Relaxed point defects in SiSc3Mg12 (P21/m)

Each is one defect in a periodic cell, named by the atoms that it adds and removes. Nearby atoms may have rearranged, and its site needn't be the most stable one. Unless it was free, the lattice is the bulk crystal's, which may come from another functional.

One interstitial H atom (HMg48Sc12Si4), relaxed in r2SCAN with the lattice free:
65
Lattice="6.6579 0 42.1678 -1.4646 3.3206 -42.1692 2.9291 0 84.3384" pbc="T T T"
Mg 0.552 2.489 -17.96
Mg 0.565 2.489 -12.546
Mg 0.585 2.489 -7.134
Sc 0.594 0.827 -4.359
Sc 0.631 2.489 -1.46
Si 3.385 2.489 -0.318
H 0.087 2.489 2.411
Sc 2.105 2.489 2.452
Mg 2.042 0.828 5.209
Mg 2.045 2.489 7.895
Mg 4.615 2.489 9.832
Mg 2.017 0.829 10.608
Mg 2.013 2.489 13.328
Mg 4.607 2.489 15.239
Mg 2.01 0.828 16.055
Mg 2.012 2.489 18.772
Mg 4.61 2.489 20.669
Mg 2.013 0.828 21.49
Mg 4.613 0.828 23.388
Mg 2.017 2.489 24.21
Mg 4.617 2.489 26.104
Mg 2.022 0.828 26.919
Mg 4.623 0.828 28.83
Mg 2.029 2.489 29.623
Mg 4.632 2.489 31.549
Mg 2.038 0.828 32.326
Mg 4.643 0.828 34.257
Mg 2.05 2.489 35.037
Mg 4.651 2.489 36.939
Sc 2.059 0.83 37.81
Sc 4.639 0.824 39.692
Sc 2.106 2.489 40.721
Si 4.826 2.489 41.848
Si 3.337 0.822 42.468
Sc 6.075 0.86 43.603
Sc 3.439 2.489 44.622
Sc 6.102 2.489 46.453
Mg 3.506 0.828 47.378
Mg 6.091 0.852 49.291
Mg 3.47 2.489 50.062
Mg 6.079 2.489 51.995
Mg 3.481 0.828 52.777
Mg 6.074 0.831 54.7
Mg 3.477 2.489 55.497
Mg 6.071 2.489 57.405
Mg 3.475 0.829 58.225
Mg 6.072 0.829 60.116
Mg 3.475 2.489 60.941
Mg 6.074 2.489 62.837
Mg 3.478 0.828 63.659
Mg 6.078 0.828 65.557
Mg 6.082 2.489 68.272
Mg 3.487 0.829 69.088
Mg 6.088 0.829 70.999
Mg 6.096 2.489 73.719
Mg 3.502 0.829 74.495
Mg 6.107 0.828 76.426
Mg 6.115 2.489 79.105
Sc 6.103 0.832 81.861
Si 4.802 0.835 84.637
Sc 7.539 0.797 85.772
Sc 7.577 2.489 88.746
Mg 7.556 0.805 91.46
Mg 7.539 0.826 96.869
Mg 7.537 0.828 102.286
